Relaxed structures from a DFT study of Ti on Si's site paired with one Si vacancy in Ti5Si3 (P63/mcm)

They can include metastable forms and reference structures, such as a clean host or a free molecule. Learned potentials proposed many of the starting structures, and made any amorphous part.

A periodic cell (Si52Ti91), relaxed in r2SCAN:
143
Lattice="0 -12.8936 0 11.1662 -6.4468 0 0 0 15.3351" pbc="T T T"
Ti 3.721 -15.04 0
Ti 11.159 -15.019 -0.001
Ti 11.163 -10.76 -0.001
Ti 7.436 -8.599 -0.001
Ti 7.441 -4.308 0
Ti 8.366 -11.278 1.185
Si 9.712 -8.943 1.231
Ti 1.883 -6.447 1.248
Si 9.703 -16.811 1.267
Si 5.978 -15.435 1.276
Ti 8.355 -14.51 1.268
Si 2.927 -12.887 1.279
Ti 5.601 -12.903 1.28
Ti 0.929 -11.287 1.278
Si 5.998 -10.379 1.286
Si 2.273 -8.975 1.268
Ti 4.667 -8.076 1.271
Si 6.646 -6.467 1.299
Ti 9.312 -6.429 1.265
Ti 4.649 -4.851 1.276
Si 2.254 -3.915 1.291
Ti 0.939 -1.59 1.269
Si 10.358 -12.878 1.426
Ti 11.16 -15.076 2.546
Ti 11.079 -10.642 2.545
Ti 3.731 -10.739 2.554
Ti 7.508 -8.659 2.557
Ti 7.442 -4.312 2.556
Ti 3.717 -2.149 2.554
Ti 10.237 -17.733 3.833
Si 8.888 -15.419 3.833
Ti 6.497 -14.519 3.833
Ti 1.862 -12.89 3.833
Si 4.525 -12.891 3.833
Ti 9.048 -12.829 3.833
Ti 6.505 -11.28 3.833
Si 1.47 -10.364 3.833
Si 5.214 -8.976 3.833
Ti 2.809 -7.992 3.833
Ti 10.273 -8.014 3.833
Ti 5.606 -6.453 3.833
Si 8.255 -6.47 3.834
Ti 0.612 -6.399 3.833
Ti 2.788 -4.878 3.834
Si 5.174 -3.928 3.833
Si 1.46 -2.523 3.833
Ti 11.16 -15.077 5.12
Ti 3.731 -10.738 5.112
Ti 11.081 -10.642 5.122
Ti 7.51 -8.661 5.108
Ti 7.443 -4.312 5.11
Ti 3.717 -2.149 5.112
Si 10.359 -12.878 6.241
Si 9.704 -16.812 6.4
Si 5.978 -15.435 6.39
Ti 8.356 -14.51 6.399
Si 2.927 -12.887 6.387
Ti 5.601 -12.903 6.387
Ti 0.929 -11.287 6.388
Si 5.999 -10.379 6.381
Si 2.273 -8.975 6.399
Si 9.713 -8.943 6.435
Ti 4.668 -8.077 6.396
Si 6.647 -6.468 6.366
Ti 1.883 -6.447 6.419
Ti 9.312 -6.43 6.402
Ti 4.65 -4.851 6.391
Si 2.255 -3.916 6.378
Ti 0.94 -1.589 6.397
Ti 8.367 -11.278 6.482
Ti 3.722 -15.04 7.667
Ti 11.16 -15.019 7.667
Ti 11.163 -10.76 7.668
Ti 3.731 -10.744 7.668
Ti 7.437 -8.599 7.667
Ti 7.442 -4.309 7.666
Ti 10.238 -17.728 8.944
Si 8.901 -15.418 8.941
Ti 6.515 -14.5 8.942
Ti 1.862 -12.89 8.945
Si 4.527 -12.893 8.944
Ti 9.329 -12.892 8.91
Ti 6.515 -11.284 8.947
Si 1.46 -10.362 8.932
Ti 5.582 -6.448 8.935
Ti 2.795 -4.828 8.943
Si 5.182 -3.919 8.94
Si 1.46 -2.523 8.94
Si 8.904 -10.365 8.974
Si 5.182 -8.975 8.951
Ti 2.799 -8.058 8.954
Ti 10.237 -8.06 8.952
Si 0.817 -6.446 8.965
Si 8.25 -6.448 8.953
Ti 7.444 -17.188 10.223
Ti 3.724 -15.042 10.223
Ti 3.72 -10.743 10.224
Ti 0.002 -8.598 10.22
Ti 7.441 -8.594 10.226
Ti 0.008 -4.294 10.223
Si 9.708 -16.813 11.501
Si 5.988 -15.415 11.501
Ti 8.378 -14.501 11.501
Si 2.916 -12.893 11.501
Ti 5.58 -12.892 11.501
Si 10.368 -12.893 11.501
Ti 0.931 -11.28 11.501
Ti 8.374 -11.287 11.501
Si 5.985 -10.367 11.501
Si 2.265 -8.971 11.501
Si 9.708 -8.974 11.501
Ti 4.655 -8.058 11.501
Ti 1.87 -6.444 11.501
Si 6.64 -6.444 11.501
Ti 9.308 -6.446 11.501
Ti 4.656 -4.832 11.501
Si 2.268 -3.918 11.501
Ti 0.93 -1.609 11.501
Ti 7.444 -17.188 12.778
Ti 3.724 -15.042 12.778
Ti 3.72 -10.743 12.777
Ti 0.002 -8.598 12.782
Ti 7.441 -8.594 12.775
Ti 0.008 -4.294 12.779
Si 8.904 -10.365 14.028
Ti 2.799 -8.058 14.048
Ti 10.236 -8.06 14.05
Si 0.817 -6.445 14.037
Si 8.25 -6.447 14.048
Ti 10.237 -17.727 14.058
Si 8.901 -15.418 14.061
Ti 6.515 -14.5 14.059
Ti 1.861 -12.89 14.056
Si 4.526 -12.893 14.058
Ti 9.329 -12.892 14.092
Ti 6.514 -11.284 14.055
Si 1.46 -10.362 14.069
Si 5.181 -8.974 14.05
Ti 5.582 -6.448 14.066
Ti 2.794 -4.828 14.059
Si 5.182 -3.919 14.062
Si 1.459 -2.523 14.061
Ti 3.73 -10.744 15.333

A periodic cell (Si52Ti91), relaxed in r2SCAN:
143
Lattice="0 -12.8936 0 11.1662 -6.4468 0 0 0 15.3351" pbc="T T T"
Ti 3.724 -10.754 -0.001
Ti 3.657 -2.213 0.008
Ti 1.954 -6.408 1.248
Si 9.699 -16.82 1.267
Si 5.949 -15.436 1.271
Ti 8.354 -14.498 1.265
Si 2.922 -12.912 1.273
Ti 5.591 -12.901 1.286
Ti 0.933 -11.291 1.276
Ti 8.379 -11.273 1.26
Si 5.99 -10.371 1.271
Si 2.271 -8.969 1.262
Si 9.713 -8.975 1.281
Ti 4.666 -8.073 1.264
Ti 9.306 -6.451 1.27
Si 6.634 -6.445 1.266
Ti 4.636 -4.849 1.271
Ti 0.903 -1.566 1.277
Si 10.415 -12.871 1.395
Ti 11.157 -15.08 2.542
Ti 3.723 -10.748 2.548
Ti 7.442 -8.585 2.548
Ti 7.428 -4.308 2.549
Ti 0.109 -4.233 2.524
Ti 3.676 -2.195 2.554
Ti 10.246 -17.735 3.83
Si 8.888 -15.442 3.827
Ti 6.492 -14.535 3.829
Ti 1.862 -12.871 3.838
Si 4.524 -12.905 3.813
Ti 9.124 -12.899 3.817
Ti 6.517 -11.283 3.824
Si 1.468 -10.362 3.829
Si 8.918 -10.347 3.788
Si 5.187 -8.98 3.831
Ti 2.816 -8.007 3.83
Ti 10.235 -8.036 3.844
Ti 5.6 -6.456 3.832
Ti 0.7 -6.43 3.802
Si 8.254 -6.442 3.835
Si 5.161 -3.94 3.819
Si 1.462 -2.488 3.845
Ti 2.789 -4.87 3.9
Ti 11.158 -15.081 5.113
Ti 3.731 -15.044 5.111
Ti 3.724 -10.747 5.108
Ti 11.164 -10.683 5.107
Ti 7.453 -8.595 5.109
Ti 7.433 -4.303 5.112
Si 10.391 -12.887 6.246
Si 9.702 -16.817 6.395
Si 5.988 -15.421 6.397
Ti 8.368 -14.504 6.394
Si 2.92 -12.891 6.391
Ti 5.595 -12.895 6.376
Ti 0.931 -11.283 6.386
Ti 8.374 -11.27 6.386
Si 5.989 -10.367 6.383
Si 2.274 -8.977 6.399
Si 9.709 -8.96 6.408
Ti 4.663 -8.063 6.397
Ti 1.902 -6.441 6.429
Si 6.641 -6.449 6.391
Ti 9.306 -6.443 6.397
Ti 4.66 -4.832 6.395
Si 2.272 -3.907 6.429
Ti 0.935 -1.605 6.389
Ti 3.731 -15.031 7.672
Ti 11.16 -15.024 7.667
Ti 11.157 -10.76 7.67
Ti 3.73 -10.749 7.669
Ti 7.442 -8.595 7.67
Ti 7.444 -4.299 7.673
Ti 10.236 -17.726 8.947
Si 8.903 -15.414 8.942
Ti 6.517 -14.499 8.949
Ti 1.861 -12.893 8.947
Si 4.53 -12.891 8.949
Ti 9.327 -12.891 8.907
Ti 6.517 -11.286 8.945
Si 1.461 -10.365 8.934
Si 8.902 -10.369 8.942
Ti 10.238 -8.057 8.949
Ti 5.579 -6.446 8.945
Si 5.184 -3.915 8.949
Si 1.461 -2.527 8.937
Si 5.183 -8.976 8.95
Ti 2.797 -8.063 8.956
Si 0.816 -6.446 8.967
Si 8.248 -6.447 8.954
Ti 2.799 -4.832 8.957
Ti 7.447 -17.185 10.226
Ti 3.724 -15.039 10.226
Ti 3.722 -10.747 10.228
Ti 11.164 -10.742 10.221
Ti 0.002 -8.6 10.221
Ti 7.445 -8.601 10.227
Si 9.708 -16.811 11.507
Si 5.985 -15.417 11.502
Ti 8.373 -14.5 11.499
Si 2.912 -12.897 11.5
Ti 5.576 -12.896 11.514
Si 10.364 -12.895 11.492
Ti 0.93 -11.282 11.502
Ti 8.378 -11.285 11.505
Si 5.987 -10.373 11.508
Si 2.266 -8.975 11.505
Si 9.71 -8.973 11.501
Ti 4.655 -8.06 11.504
Ti 1.865 -6.447 11.509
Si 6.642 -6.447 11.501
Ti 9.307 -6.446 11.505
Ti 4.655 -4.832 11.505
Si 2.263 -3.918 11.482
Ti 0.931 -1.614 11.502
Ti 7.438 -17.186 12.779
Ti 3.722 -10.757 12.782
Ti 0.003 -8.59 12.784
Ti 7.449 -8.601 12.778
Ti 0 -4.304 12.784
Ti 3.721 -2.154 12.789
Ti 2.805 -8.064 14.045
Ti 2.795 -4.837 13.982
Si 1.441 -2.513 14.042
Ti 10.237 -17.731 14.057
Si 8.9 -15.416 14.055
Ti 6.507 -14.518 14.06
Ti 1.852 -12.883 14.052
Si 4.518 -12.916 14.088
Ti 9.338 -12.894 14.088
Ti 6.522 -11.307 14.059
Si 1.459 -10.362 14.065
Si 8.912 -10.374 14.067
Si 5.189 -8.989 14.053
Ti 10.222 -8.047 14.052
Ti 5.573 -6.456 14.052
Si 0.829 -6.441 14.071
Si 8.241 -6.443 14.054
Si 5.167 -3.931 14.072
Ti 11.16 -15.027 15.331
Ti 7.449 -8.596 15.33
Ti 0.044 -4.282 15.328
Ti 7.434 -4.296 15.329

A periodic cell (Si52Ti91), relaxed in r2SCAN:
143
Lattice="0 -12.8936 0 11.1662 -6.4468 0 0 0 15.3351" pbc="T T T"
Ti 11.162 -15.018 0.002
Ti 3.727 -10.757 -0.001
Ti 11.16 -10.752 -0.001
Ti 1.916 -6.459 1.227
Si 2.285 -3.927 1.238
Ti 0.925 -1.6 1.19
Si 9.697 -16.809 1.267
Si 5.967 -15.419 1.295
Ti 8.359 -14.494 1.276
Si 2.901 -12.902 1.296
Ti 5.578 -12.894 1.287
Ti 0.92 -11.288 1.27
Ti 8.378 -11.257 1.268
Si 5.988 -10.37 1.278
Si 2.274 -8.987 1.265
Si 9.714 -8.948 1.272
Ti 4.663 -8.066 1.269
Si 6.643 -6.452 1.272
Ti 9.308 -6.436 1.266
Ti 4.668 -4.847 1.259
Si 10.399 -12.865 1.433
Ti 11.161 -15.081 2.55
Ti 3.722 -10.755 2.553
Ti 7.449 -8.591 2.551
Ti 7.43 -4.307 2.553
Ti 0.07 -4.163 2.553
Ti 3.644 -2.175 2.554
Ti 10.235 -17.726 3.833
Si 8.885 -15.44 3.833
Ti 6.49 -14.522 3.833
Ti 1.822 -12.934 3.833
Si 4.49 -12.921 3.833
Ti 9.115 -12.894 3.833
Ti 6.516 -11.294 3.833
Si 1.469 -10.388 3.832
Si 8.929 -10.338 3.833
Si 5.186 -8.98 3.833
Ti 2.807 -8.024 3.833
Ti 10.265 -8.04 3.832
Si 8.259 -6.451 3.833
Ti 0.69 -6.404 3.833
Ti 5.6 -6.449 3.833
Ti 2.79 -4.904 3.833
Si 5.154 -3.921 3.833
Ti 11.161 -15.081 5.115
Ti 3.722 -10.755 5.112
Ti 7.449 -8.591 5.114
Ti 7.43 -4.307 5.112
Ti 0.07 -4.164 5.112
Ti 3.644 -2.175 5.111
Si 10.398 -12.865 6.233
Si 9.697 -16.809 6.398
Si 5.967 -15.419 6.37
Ti 8.359 -14.494 6.39
Si 2.901 -12.902 6.369
Ti 5.578 -12.895 6.378
Ti 0.92 -11.289 6.394
Ti 8.378 -11.257 6.397
Si 5.988 -10.37 6.387
Si 2.274 -8.987 6.4
Si 9.714 -8.949 6.393
Ti 4.663 -8.066 6.397
Ti 1.916 -6.46 6.439
Si 6.643 -6.452 6.394
Ti 9.308 -6.436 6.399
Ti 4.668 -4.848 6.407
Si 2.285 -3.928 6.427
Ti 0.925 -1.601 6.475
Ti 3.727 -15.03 7.667
Ti 11.162 -15.019 7.663
Ti 3.727 -10.757 7.666
Ti 11.16 -10.752 7.667
Ti 7.445 -8.598 7.671
Ti 7.436 -4.295 7.668
Ti 10.237 -17.728 8.941
Si 8.903 -15.414 8.935
Ti 6.516 -14.501 8.937
Ti 1.865 -12.892 8.943
Si 4.531 -12.892 8.948
Ti 9.332 -12.889 8.903
Ti 6.521 -11.289 8.944
Si 1.46 -10.364 8.934
Si 8.904 -10.368 8.946
Si 5.184 -8.979 8.946
Ti 10.237 -8.058 8.945
Ti 5.577 -6.448 8.944
Si 8.247 -6.445 8.949
Ti 2.799 -8.062 8.951
Si 0.82 -6.444 8.965
Ti 2.797 -4.827 8.956
Si 5.182 -3.917 8.95
Si 1.464 -2.529 8.966
Ti 7.447 -17.185 10.223
Ti 3.73 -15.038 10.226
Ti 3.723 -10.745 10.224
Ti 0.002 -8.597 10.218
Ti 7.445 -8.599 10.226
Ti -0.001 -4.298 10.222
Si 9.712 -16.813 11.5
Si 5.992 -15.416 11.5
Ti 8.38 -14.502 11.5
Si 2.919 -12.892 11.5
Ti 5.583 -12.893 11.5
Si 10.367 -12.895 11.5
Ti 0.933 -11.281 11.5
Ti 8.378 -11.286 11.5
Si 5.989 -10.371 11.5
Si 2.265 -8.973 11.5
Si 9.709 -8.975 11.5
Ti 4.657 -8.061 11.5
Ti 1.871 -6.446 11.5
Si 6.643 -6.444 11.5
Ti 9.308 -6.446 11.5
Ti 4.657 -4.832 11.5
Si 2.267 -3.917 11.5
Ti 0.93 -1.607 11.5
Ti 7.447 -17.185 12.777
Ti 3.73 -15.038 12.775
Ti 3.723 -10.745 12.777
Ti 0.002 -8.597 12.783
Ti 7.445 -8.599 12.775
Ti 0 -4.298 12.779
Ti 2.799 -8.062 14.05
Si 0.82 -6.444 14.035
Ti 2.797 -4.827 14.044
Si 1.464 -2.529 14.034
Ti 10.237 -17.728 14.059
Si 8.903 -15.414 14.065
Ti 6.516 -14.501 14.064
Ti 1.865 -12.892 14.057
Si 4.531 -12.892 14.052
Ti 9.332 -12.889 14.098
Ti 6.521 -11.289 14.056
Si 1.46 -10.364 14.067
Si 8.904 -10.368 14.054
Si 5.184 -8.979 14.054
Ti 10.237 -8.058 14.055
Ti 5.577 -6.447 14.056
Si 8.247 -6.445 14.052
Si 5.182 -3.917 14.05
Ti 3.727 -15.03 15.333
Ti 7.445 -8.598 15.329
Ti 7.436 -4.295 15.333

A periodic cell (Si52Ti91), relaxed in r2SCAN:
143
Lattice="0 -12.8936 0 11.1662 -6.4468 0 0 0 15.3351" pbc="T T T"
Ti 3.726 -15.029 0
Ti 3.723 -10.746 -0.001
Ti 4.659 -8.063 1.188
Ti 1.905 -6.44 1.239
Si 9.704 -16.824 1.27
Si 5.985 -15.43 1.274
Ti 8.365 -14.513 1.267
Si 2.928 -12.877 1.301
Ti 5.605 -12.905 1.278
Ti 0.939 -11.272 1.281
Ti 8.373 -11.286 1.26
Si 5.993 -10.377 1.256
Si 2.286 -8.964 1.282
Si 9.685 -8.96 1.287
Si 6.62 -6.454 1.286
Ti 9.288 -6.445 1.272
Ti 4.647 -4.836 1.264
Si 2.265 -3.904 1.264
Ti 0.923 -1.591 1.282
Si 10.387 -12.896 1.41
Ti 11.152 -10.693 2.547
Ti 0.003 -8.645 2.547
Ti 3.726 -15.038 2.555
Ti 3.778 -10.689 2.552
Ti 7.369 -8.607 2.551
Ti 7.434 -4.317 2.552
Ti 10.251 -17.751 3.833
Si 8.891 -15.448 3.833
Ti 6.495 -14.516 3.833
Ti 1.866 -12.886 3.833
Si 4.521 -12.871 3.833
Ti 9.089 -12.888 3.833
Ti 6.508 -11.277 3.833
Si 1.504 -10.357 3.833
Si 8.871 -10.331 3.833
Ti 10.235 -8.051 3.833
Ti 2.842 -7.976 3.833
Ti 0.672 -6.45 3.833
Ti 5.567 -6.476 3.833
Si 8.227 -6.47 3.833
Ti 2.796 -4.887 3.833
Si 5.177 -3.934 3.833
Si 1.467 -2.515 3.833
Ti 3.726 -15.038 5.11
Ti 3.778 -10.689 5.114
Ti 11.152 -10.692 5.118
Ti 0.003 -8.644 5.118
Ti 7.369 -8.607 5.114
Ti 7.434 -4.317 5.114
Si 10.387 -12.896 6.255
Si 9.704 -16.823 6.395
Si 5.985 -15.429 6.391
Ti 8.365 -14.512 6.399
Si 2.928 -12.876 6.364
Ti 5.606 -12.904 6.388
Ti 0.939 -11.272 6.384
Ti 8.373 -11.286 6.406
Si 5.993 -10.377 6.41
Si 2.286 -8.964 6.383
Si 9.685 -8.96 6.378
Si 6.62 -6.454 6.38
Ti 1.904 -6.44 6.427
Ti 9.288 -6.444 6.394
Ti 4.648 -4.835 6.401
Si 2.266 -3.904 6.401
Ti 0.923 -1.591 6.383
Ti 4.66 -8.063 6.478
Ti 3.726 -15.029 7.665
Ti 11.164 -15.032 7.667
Ti 11.153 -10.752 7.667
Ti 3.723 -10.746 7.666
Ti 7.441 -8.588 7.67
Ti 7.443 -4.305 7.669
Ti 10.238 -17.73 8.945
Si 8.903 -15.418 8.942
Ti 6.517 -14.499 8.944
Ti 1.864 -12.891 8.938
Si 4.53 -12.892 8.947
Ti 9.326 -12.894 8.908
Ti 6.514 -11.283 8.944
Si 1.459 -10.367 8.937
Si 8.9 -10.371 8.948
Ti 10.234 -8.059 8.939
Ti 5.581 -6.446 8.943
Si 5.182 -3.915 8.945
Si 1.459 -2.525 8.928
Si 5.184 -8.978 8.975
Ti 2.796 -8.064 8.951
Si 0.814 -6.445 8.958
Si 8.249 -6.445 8.953
Ti 2.797 -4.83 8.95
Ti 7.446 -17.187 10.225
Ti 3.72 -15.04 10.222
Ti 3.717 -10.749 10.225
Ti 0.001 -8.598 10.22
Ti 7.45 -8.597 10.227
Ti 0.003 -4.293 10.219
Si 9.71 -16.814 11.5
Si 5.986 -15.416 11.5
Ti 8.377 -14.503 11.5
Si 2.914 -12.895 11.5
Ti 5.58 -12.893 11.5
Si 10.366 -12.892 11.5
Ti 0.931 -11.283 11.5
Ti 8.376 -11.285 11.5
Si 5.986 -10.369 11.5
Si 2.264 -8.974 11.5
Si 9.712 -8.973 11.5
Ti 4.653 -8.056 11.5
Ti 1.867 -6.447 11.5
Si 6.644 -6.446 11.5
Ti 9.308 -6.447 11.5
Ti 4.656 -4.833 11.5
Si 2.266 -3.921 11.5
Ti 0.932 -1.612 11.5
Ti 7.446 -17.187 12.775
Ti 3.717 -10.749 12.776
Ti 0.001 -8.599 12.78
Ti 7.45 -8.597 12.774
Ti 0.003 -4.293 12.781
Ti 3.72 -2.147 12.778
Si 5.183 -8.978 14.026
Ti 2.796 -8.064 14.05
Si 0.814 -6.445 14.043
Si 8.249 -6.446 14.047
Ti 10.238 -17.73 14.055
Si 8.903 -15.419 14.058
Ti 6.517 -14.5 14.057
Ti 1.864 -12.892 14.062
Si 4.53 -12.892 14.053
Ti 9.326 -12.895 14.092
Ti 6.514 -11.283 14.056
Si 1.459 -10.367 14.063
Si 8.9 -10.371 14.052
Ti 10.234 -8.06 14.062
Ti 5.581 -6.446 14.057
Ti 2.797 -4.831 14.05
Si 5.182 -3.915 14.056
Si 1.459 -2.525 14.072
Ti 11.164 -15.032 15.333
Ti 11.153 -10.752 15.333
Ti 7.441 -8.588 15.33
Ti 7.443 -4.305 15.331

A periodic cell (Si52Ti91), relaxed in r2SCAN:
143
Lattice="0 -12.8936 0 11.1662 -6.4468 0 0 0 15.3351" pbc="T T T"
Ti 7.526 -8.627 0.002
Ti 1.899 -6.444 1.227
Si 9.703 -16.834 1.268
Si 5.983 -15.428 1.272
Ti 8.369 -14.514 1.263
Si 2.92 -12.896 1.274
Ti 5.6 -12.891 1.285
Ti 0.94 -11.275 1.273
Ti 8.337 -11.317 1.257
Si 5.996 -10.353 1.273
Si 2.277 -8.973 1.261
Ti 4.669 -8.059 1.268
Si 6.675 -6.473 1.266
Ti 9.349 -6.485 1.283
Ti 4.65 -4.852 1.267
Si 2.231 -3.904 1.273
Ti 0.906 -1.587 1.274
Si 10.381 -12.863 1.406
Ti 11.158 -15.071 2.54
Ti 3.727 -10.741 2.55
Ti 11.035 -10.546 2.491
Ti 7.439 -4.318 2.55
Ti 3.714 -2.154 2.548
Ti 7.506 -8.606 2.553
Ti 10.252 -17.735 3.837
Si 8.888 -15.451 3.828
Ti 6.498 -14.519 3.828
Ti 1.861 -12.878 3.834
Si 4.517 -12.898 3.831
Ti 9.093 -12.912 3.836
Ti 6.487 -11.281 3.842
Si 1.472 -10.357 3.828
Si 5.189 -8.963 3.811
Ti 2.804 -7.984 3.826
Si 8.274 -6.452 3.819
Ti 0.656 -6.385 3.789
Ti 5.619 -6.446 3.83
Ti 2.799 -4.867 3.829
Si 5.177 -3.927 3.828
Si 1.453 -2.499 3.803
Si 8.865 -10.355 3.858
Ti 10.249 -8.033 3.933
Ti 11.159 -15.075 5.109
Ti 3.727 -10.738 5.109
Ti 11.155 -10.672 5.104
Ti 7.433 -8.576 5.116
Ti 7.437 -4.313 5.112
Ti 3.712 -2.156 5.109
Si 10.386 -12.886 6.24
Si 9.703 -16.816 6.397
Si 5.982 -15.423 6.387
Ti 8.364 -14.507 6.396
Si 2.921 -12.892 6.385
Ti 5.595 -12.893 6.38
Ti 0.929 -11.287 6.383
Ti 8.37 -11.268 6.398
Si 5.985 -10.365 6.397
Si 2.27 -8.975 6.395
Si 9.698 -8.965 6.434
Ti 4.659 -8.059 6.393
Ti 1.896 -6.445 6.412
Si 6.635 -6.444 6.402
Ti 9.301 -6.443 6.398
Ti 4.655 -4.834 6.396
Si 2.268 -3.916 6.404
Ti 0.93 -1.608 6.38
Ti 3.727 -15.037 7.669
Ti 11.159 -15.023 7.666
Ti 11.162 -10.766 7.668
Ti 3.725 -10.747 7.668
Ti 7.435 -8.591 7.677
Ti 7.442 -4.296 7.673
Ti 10.235 -17.727 8.946
Si 8.904 -15.415 8.944
Ti 6.516 -14.501 8.946
Ti 1.861 -12.894 8.946
Si 4.527 -12.892 8.946
Ti 9.326 -12.891 8.908
Ti 6.517 -11.287 8.947
Si 1.459 -10.366 8.934
Si 8.904 -10.367 8.944
Ti 5.577 -6.447 8.949
Si 5.182 -3.918 8.948
Si 1.461 -2.529 8.933
Si 5.181 -8.976 8.951
Ti 2.797 -8.064 8.954
Ti 10.239 -8.054 8.952
Si 0.819 -6.448 8.964
Si 8.245 -6.445 8.955
Ti 2.797 -4.831 8.95
Ti 7.445 -17.187 10.227
Ti 3.724 -15.041 10.224
Ti 3.722 -10.745 10.226
Ti 0.005 -8.599 10.221
Ti 7.442 -8.598 10.227
Ti 0.007 -4.298 10.222
Si 9.711 -16.813 11.504
Si 5.988 -15.42 11.506
Ti 8.378 -14.503 11.502
Si 2.918 -12.893 11.502
Ti 5.582 -12.895 11.503
Si 10.367 -12.894 11.496
Ti 0.932 -11.283 11.503
Ti 8.38 -11.285 11.497
Si 5.991 -10.372 11.5
Si 2.268 -8.973 11.508
Si 9.709 -8.976 11.48
Ti 4.66 -8.063 11.512
Ti 1.87 -6.446 11.504
Si 6.642 -6.448 11.499
Ti 9.307 -6.447 11.51
Ti 4.656 -4.837 11.501
Si 2.27 -3.921 11.497
Ti 0.934 -1.613 11.502
Ti 3.731 -10.742 12.781
Ti 0.004 -8.594 12.783
Ti 7.451 -8.595 12.786
Ti 0.01 -4.294 12.782
Ti 7.448 -4.306 12.78
Ti 3.719 -2.151 12.778
Ti 1.858 -12.885 14.049
Si 8.895 -10.395 14.031
Ti 10.239 -8.069 13.988
Si 0.816 -6.439 14.049
Ti 10.25 -17.732 14.053
Si 8.903 -15.427 14.054
Ti 6.519 -14.5 14.058
Si 4.524 -12.898 14.058
Ti 9.325 -12.912 14.083
Ti 6.511 -11.303 14.051
Si 1.468 -10.356 14.065
Si 5.205 -8.975 14.08
Ti 2.811 -8.05 14.051
Si 8.271 -6.458 14.08
Ti 5.599 -6.448 14.059
Ti 2.792 -4.819 14.054
Si 5.184 -3.921 14.055
Si 1.451 -2.514 14.077
Ti 11.157 -15.027 15.332
Ti 3.732 -10.749 15.332
Ti 11.115 -10.719 15.305
Ti 7.445 -4.308 15.329
Ti 3.721 -2.149 15.33

A periodic cell (Si52Ti91), relaxed in r2SCAN:
143
Lattice="0 -12.8936 0 11.1662 -6.4468 0 0 0 15.3351" pbc="T T T"
Si 9.711 -16.811 1.24
Si 2.274 -8.963 1.237
Si 9.711 -8.974 1.24
Si 2.274 -3.929 1.237
Si 5.98 -15.423 1.271
Ti 8.356 -14.511 1.268
Si 2.919 -12.893 1.274
Ti 5.598 -12.893 1.281
Ti 0.937 -11.277 1.272
Ti 8.356 -11.274 1.268
Si 5.98 -10.362 1.271
Ti 4.662 -8.052 1.267
Ti 1.91 -6.446 1.314
Si 6.648 -6.446 1.262
Ti 9.319 -6.446 1.262
Ti 4.662 -4.84 1.267
Ti 0.937 -1.615 1.271
Si 10.38 -12.893 1.421
Ti 11.163 -15.099 2.538
Ti 3.716 -10.738 2.548
Ti 11.163 -10.686 2.538
Ti 7.444 -8.587 2.545
Ti 7.444 -4.305 2.545
Ti 3.716 -2.154 2.548
Ti 10.242 -17.732 3.823
Si 8.889 -15.441 3.834
Ti 6.5 -14.517 3.83
Ti 1.861 -12.893 3.833
Si 4.522 -12.893 3.827
Ti 9.104 -12.893 3.832
Ti 6.5 -11.269 3.83
Si 1.467 -10.376 3.837
Si 8.889 -10.344 3.834
Si 5.178 -8.968 3.828
Ti 10.242 -8.054 3.823
Ti 2.8 -8.011 3.824
Ti 5.606 -6.446 3.827
Si 8.261 -6.446 3.826
Ti 2.8 -4.881 3.824
Si 5.178 -3.925 3.828
Si 1.467 -2.516 3.837
Ti 0.675 -6.446 3.859
Ti 11.158 -15.091 5.12
Ti 3.722 -10.743 5.113
Ti 11.158 -10.695 5.12
Ti 7.438 -8.584 5.113
Ti 7.438 -4.309 5.113
Ti 3.722 -2.149 5.113
Si 10.382 -12.893 6.26
Si 9.702 -16.823 6.4
Si 5.984 -15.423 6.393
Ti 8.365 -14.512 6.399
Si 2.919 -12.893 6.389
Ti 5.595 -12.893 6.383
Ti 0.93 -11.285 6.391
Ti 8.365 -11.273 6.399
Si 5.984 -10.363 6.393
Si 2.271 -8.979 6.402
Si 9.702 -8.963 6.4
Ti 4.66 -8.06 6.399
Ti 1.905 -6.446 6.437
Si 6.637 -6.446 6.399
Ti 9.304 -6.446 6.397
Ti 4.66 -4.832 6.399
Si 2.271 -3.913 6.402
Ti 0.93 -1.607 6.391
Ti 3.726 -15.035 7.672
Ti 11.159 -15.033 7.671
Ti 3.726 -10.751 7.672
Ti 11.159 -10.752 7.671
Ti 7.444 -8.593 7.675
Ti 7.444 -4.299 7.675
Si 8.903 -15.414 8.945
Ti 6.516 -14.498 8.948
Ti 1.858 -12.893 8.948
Ti 9.332 -12.893 8.912
Ti 6.516 -11.287 8.949
Si 1.46 -10.367 8.935
Si 8.903 -10.372 8.946
Si 0.814 -6.446 8.944
Si 1.46 -2.525 8.935
Ti 10.237 -17.725 8.957
Si 4.526 -12.893 8.951
Si 5.184 -8.976 8.952
Ti 2.796 -8.064 8.959
Ti 10.237 -8.061 8.957
Ti 5.578 -6.446 8.951
Si 8.25 -6.446 8.959
Ti 2.796 -4.828 8.959
Si 5.184 -3.916 8.952
Ti 7.452 -17.184 10.23
Ti 3.716 -10.742 10.228
Ti 0.008 -8.6 10.228
Ti 7.452 -8.602 10.23
Ti 0.008 -4.292 10.228
Ti 3.716 -2.15 10.228
Ti 1.871 -6.446 11.433
Si 9.72 -16.799 11.526
Si 5.981 -15.418 11.503
Ti 8.362 -14.5 11.496
Si 2.912 -12.893 11.503
Ti 5.581 -12.893 11.501
Si 10.348 -12.893 11.479
Ti 0.939 -11.268 11.504
Ti 8.362 -11.285 11.496
Si 5.981 -10.367 11.503
Si 2.269 -8.954 11.52
Si 9.72 -8.987 11.526
Ti 4.659 -8.05 11.497
Si 6.653 -6.446 11.502
Ti 9.325 -6.446 11.507
Ti 4.659 -4.842 11.497
Si 2.269 -3.938 11.52
Ti 0.939 -1.624 11.504
Ti 7.447 -17.183 12.778
Ti 3.714 -10.741 12.777
Ti 7.447 -8.603 12.778
Ti 0.019 -8.523 12.783
Ti 0.019 -4.369 12.783
Ti 3.714 -2.151 12.777
Si 5.172 -8.973 14.049
Ti 2.789 -8.019 14.047
Si 8.252 -6.446 14.049
Ti 2.789 -4.873 14.047
Si 5.172 -3.919 14.049
Ti 10.241 -17.724 14.054
Si 8.919 -15.409 14.053
Ti 6.522 -14.498 14.055
Ti 1.844 -12.893 14.054
Si 4.525 -12.893 14.053
Ti 9.309 -12.893 14.087
Ti 6.522 -11.288 14.055
Si 8.919 -10.377 14.053
Si 1.454 -10.329 14.064
Ti 10.241 -8.062 14.054
Ti 5.591 -6.446 14.053
Si 1.454 -2.563 14.063
Ti 7.443 -17.186 15.323
Ti 3.721 -10.745 15.328
Ti 7.442 -8.6 15.323
Ti 0.004 -8.516 15.328
Ti 0.004 -4.377 15.328
Ti 3.721 -2.147 15.328
